Relaxed structures from a DFT study of Fe in place of Ti at the 180° domain wall on (100) in tetragonal BaTiO3

They can include metastable forms and reference structures, such as a clean host or a free molecule. Learned potentials proposed many of the starting structures, and made any amorphous part.

The defect with the wall at one place (Ba36FeO108Ti35, charge -1, net moment 5 μB), relaxed in r2SCAN+rVV10:
180
Lattice="8.3186 0 0 0 7.8106 0 -0.0004 0 35.1627" pbc="T T T"
Ba 4.147 0.02 0.003
Ba 8.306 0.02 0.002
O 2.067 1.971 0.003
O 6.227 1.972 0.003
Ba 4.147 3.925 0.003
Ba 8.306 3.925 0.002
O 2.067 5.876 0.003
O 6.226 5.877 0.003
O 2.117 0.019 1.951
O 6.277 0.019 1.951
O 0.103 1.972 1.959
Ti 1.937 1.973 1.96
O 4.263 1.972 1.959
Ti 6.096 1.973 1.961
O 2.117 3.924 1.951
O 6.277 3.924 1.951
O 0.103 5.877 1.959
Ti 1.937 5.879 1.961
O 4.263 5.877 1.959
Ti 6.097 5.878 1.96
Ba 4.09 0.019 3.911
Ba 8.25 0.019 3.911
O 2.116 1.972 3.903
O 6.275 1.972 3.904
Ba 4.09 3.925 3.911
Ba 8.25 3.925 3.911
O 2.116 5.877 3.903
O 6.276 5.877 3.904
O 2.111 0.02 5.852
O 6.271 0.02 5.854
O 0.104 1.972 5.859
Ti 1.931 1.972 5.87
O 4.264 1.972 5.859
Ti 6.091 1.971 5.871
O 2.111 3.924 5.852
O 6.271 3.925 5.854
O 0.103 5.877 5.858
Ti 1.931 5.877 5.873
O 4.265 5.877 5.858
Ti 6.092 5.876 5.87
Ba 4.088 0.019 7.818
Ba 8.249 0.019 7.819
O 2.115 1.972 7.801
O 6.275 1.971 7.804
Ba 4.088 3.925 7.818
Ba 8.249 3.925 7.819
O 2.117 5.878 7.798
O 6.276 5.877 7.803
O 2.108 0.022 9.749
O 2.108 3.924 9.749
O 6.268 0.019 9.755
O 0.101 1.972 9.762
Ti 1.928 1.971 9.78
O 4.262 1.972 9.762
Ti 6.089 1.974 9.782
O 6.268 3.923 9.755
O 0.099 5.877 9.76
Ti 1.928 5.877 9.786
O 4.263 5.877 9.759
Ti 6.09 5.879 9.779
Ba 4.084 0.02 11.728
Ba 8.246 0.019 11.728
O 2.113 1.973 11.7
O 6.268 1.97 11.709
Ba 4.084 3.927 11.728
Ba 8.246 3.925 11.728
O 2.115 5.878 11.689
O 6.27 5.875 11.703
O 2.105 0.025 13.645
O 2.105 3.922 13.645
O 6.265 0.018 13.662
O 0.1 1.972 13.668
Ti 1.925 1.971 13.687
O 4.259 1.972 13.677
Ti 6.082 1.976 13.694
O 6.265 3.921 13.662
O 0.09 5.877 13.654
Ti 1.922 5.876 13.701
O 4.26 5.878 13.662
Ti 6.088 5.882 13.686
Ba 8.258 0.006 15.645
O 2.103 1.973 15.607
O 6.27 1.97 15.619
Ba 8.258 3.938 15.645
O 2.096 5.878 15.573
O 6.265 5.875 15.602
Ba 4.07 0.002 15.654
Ba 4.07 3.945 15.654
O 6.263 0.032 17.58
O 2.098 0.053 17.58
O 0.08 1.972 17.58
Ti 1.916 1.973 17.579
O 4.263 1.972 17.58
Ti 6.092 1.974 17.579
O 2.097 3.891 17.58
O 6.263 3.909 17.581
Fe 1.908 5.878 17.579
O 4.321 5.877 17.58
Ti 6.16 5.88 17.579
O 8.295 5.877 17.58
Ba 4.074 0.001 19.506
Ba 8.261 0.006 19.515
O 6.272 1.971 19.541
Ba 4.074 3.944 19.506
Ba 8.261 3.938 19.515
O 2.105 1.972 19.553
O 2.097 5.877 19.587
O 6.267 5.877 19.558
O 2.119 0.023 21.519
O 6.278 0.021 21.503
O 0.105 1.972 21.49
Ti 1.935 1.973 21.472
O 4.265 1.972 21.482
Ti 6.093 1.972 21.465
O 2.119 3.921 21.519
O 6.278 3.923 21.503
O 0.094 5.878 21.504
Ti 1.933 5.878 21.458
O 4.265 5.878 21.497
Ti 6.099 5.878 21.472
Ba 4.151 0.02 23.434
Ba 8.312 0.02 23.436
Ba 4.151 3.926 23.435
Ba 8.312 3.926 23.436
O 2.069 1.972 23.464
O 6.226 1.971 23.455
O 2.068 5.877 23.475
O 6.226 5.877 23.462
O 2.022 0.02 25.415
O 6.18 0.019 25.409
Ti 2.202 1.974 25.387
O 4.035 1.972 25.407
Ti 6.359 1.974 25.385
O 8.191 1.972 25.407
O 2.022 3.922 25.415
O 6.18 3.923 25.409
Ti 2.202 5.879 25.38
O 4.037 5.877 25.41
Ti 6.358 5.88 25.387
O 8.191 5.877 25.409
Ba 0.046 0.02 27.348
Ba 4.204 0.02 27.348
Ba 0.046 3.926 27.348
Ba 4.204 3.926 27.348
O 2.02 1.971 27.367
O 6.179 1.971 27.364
O 2.019 5.877 27.371
O 6.179 5.876 27.366
O 2.023 0.019 29.316
O 6.182 0.018 29.314
Ti 2.203 1.974 29.297
O 4.03 1.972 29.309
Ti 6.362 1.976 29.296
O 8.189 1.972 29.309
O 2.023 3.923 29.316
O 6.182 3.923 29.314
Ti 2.203 5.88 29.294
O 4.031 5.877 29.31
Ti 6.361 5.881 29.297
O 8.188 5.877 29.31
Ba 0.044 0.02 31.256
Ba 4.202 0.02 31.256
O 2.018 1.971 31.265
O 6.178 1.971 31.264
Ba 0.044 3.926 31.256
Ba 4.202 3.926 31.256
O 2.018 5.876 31.266
O 6.177 5.876 31.265
O 2.017 0.019 33.218
O 6.176 0.019 33.217
Ti 2.198 1.974 33.207
O 4.031 1.972 33.209
Ti 6.356 1.973 33.207
O 8.19 1.972 33.209
O 2.017 3.923 33.218
O 6.176 3.924 33.217
Ti 2.198 5.879 33.206
O 4.031 5.877 33.209
Ti 6.356 5.878 33.207
O 8.189 5.877 33.209
